Relaxed structures: Zn0.5Mg0.5Se0.75Te0.25/Zn0.5Mg0.5Se on Zn0.5Mg0.5Se(001)

Each layer is strained to the substrate's lattice, and an alloy is one quasirandom cell.

Bulk Zn0.5Mg0.5Se0.75Te0.25, strained in its (001) plane (8 Mg, 12 Se, 4 Te and 8 Zn atoms), relaxed in r2SCAN+rVV10:
32
Lattice="8.1897 0 0 0 8.1897 0 0 0 12.0967" pbc="T T T"
Zn 3.967 0.043 0.664
Zn 0.114 0.12 0.737
Zn 0.038 3.972 0.828
Mg 4.07 4.058 0.751
Te 6.12 0.009 2.151
Se 2.059 0.088 2.214
Se 6.198 4.076 2.223
Se 2.006 4.011 2.285
Zn 2.039 2.028 3.712
Mg 2.021 6.165 3.681
Mg 6.182 2.125 3.86
Mg 6.186 6.056 3.852
Se 3.996 2.055 5.18
Se 4.044 6.11 5.237
Se 0.137 2.002 5.281
Se 0.077 6.203 5.344
Mg 3.937 0.01 6.69
Mg 3.953 4.058 6.743
Zn 0.135 0.029 6.779
Mg 0.17 4.089 6.793
Te 6.183 0.075 8.256
Se 2.016 0.021 8.382
Te 6.138 4.032 8.357
Se 2.082 4.075 8.462
Zn 2.08 6.159 9.772
Zn 2.038 2.031 9.861
Zn 6.17 2.016 9.997
Mg 5.994 6.186 9.971
Se 4.06 2 11.291
Se 0.05 2.064 11.356
Te 0.085 6.12 11.435
Se 3.93 6.19 11.402

A superlattice of the two layers (24 Mg, 43 Se, 5 Te and 24 Zn atoms), relaxed in r2SCAN:
96
Lattice="8.1897 0 0 0 8.1897 0 0 0 35.5147" pbc="T T T"
Zn 0.094 0.026 0.68
Zn 4.005 0.028 0.674
Zn 0.029 4.07 0.78
Mg 4.095 4.069 0.771
Se 2.049 0.064 2.168
Se 1.997 4.037 2.249
Se 6.218 4.1 2.226
Te 6.146 8.185 2.161
Zn 2.022 2.025 3.66
Mg 2.033 6.169 3.674
Mg 6.198 2.132 3.839
Mg 6.191 6.057 3.865
Se 3.992 2.063 5.139
Se 4.046 6.12 5.244
Se 0.142 1.999 5.266
Se 0.088 6.198 5.338
Mg 3.948 0.035 6.682
Mg 3.952 4.052 6.731
Zn 0.135 0.026 6.775
Mg 0.166 4.081 6.779
Te 6.184 0.076 8.262
Se 2.022 0.024 8.371
Te 6.135 4.035 8.356
Se 2.078 4.073 8.447
Zn 2.08 6.16 9.766
Zn 2.029 2.034 9.858
Zn 6.166 2.021 10.005
Mg 5.998 6.186 9.982
Se 4.045 1.999 11.299
Se 0.051 2.064 11.371
Te 0.092 6.124 11.444
Se 3.927 6.182 11.405
Zn 3.954 0.036 12.773
Zn 0.123 0.118 12.859
Zn 0.042 3.978 12.943
Mg 4.045 4.053 12.859
Te 6.111 0.013 14.248
Se 6.178 4.071 14.309
Se 2.061 0.083 14.356
Se 2.004 4.015 14.424
Mg 2.021 6.162 15.842
Zn 2.044 2.028 15.866
Mg 6.166 6.049 15.923
Mg 6.149 2.129 15.95
Se 4.014 2.065 17.345
Se 0.084 1.999 17.381
Se 4.071 6.118 17.373
Se 0.022 6.182 17.444
Zn 0.027 0.021 18.861
Mg 4.07 0.008 18.852
Mg 0.045 4.071 18.899
Mg 4.05 4.081 18.905
Se 6.205 0.055 20.278
Se 6.146 4.04 20.36
Se 1.986 8.182 20.36
Se 2.043 4.099 20.468
Zn 2.021 2.013 21.787
Zn 6.17 2.02 21.76
Zn 2.019 6.174 21.811
Mg 6.173 6.168 21.78
Se 4.101 1.984 23.12
Se 8.187 2.043 23.198
Se 4.041 6.202 23.196
Se 0.059 6.143 23.278
Zn 0.024 0.026 24.624
Zn 4.074 0.026 24.593
Zn 0.026 4.067 24.629
Mg 4.072 4.068 24.609
Se 6.138 0.001 25.958
Se 2.054 0.06 26.028
Se 6.199 4.095 26.029
Se 1.991 4.034 26.101
Zn 2.024 2.02 27.516
Mg 6.165 2.022 27.507
Mg 2.026 6.166 27.532
Mg 6.167 6.168 27.516
Se 4.039 2.044 28.936
Se 0.06 1.984 29.006
Se 4.101 6.144 29.006
Se 8.188 6.204 29.078
Zn 0.029 0.025 30.503
Mg 4.072 0.023 30.493
Mg 0.016 4.072 30.501
Mg 4.083 4.071 30.489
Se 6.205 0.06 31.924
Se 6.143 4.042 31.992
Se 2.051 4.096 32.027
Se 1.987 8.185 31.997
Zn 2.028 2.042 33.386
Zn 6.17 2.025 33.397
Zn 2.025 6.141 33.409
Mg 6.17 6.168 33.417
Se 4.089 2.009 34.747
Se 0.015 2.071 34.818
Se 4.028 6.181 34.822
Se 0.077 6.12 34.891
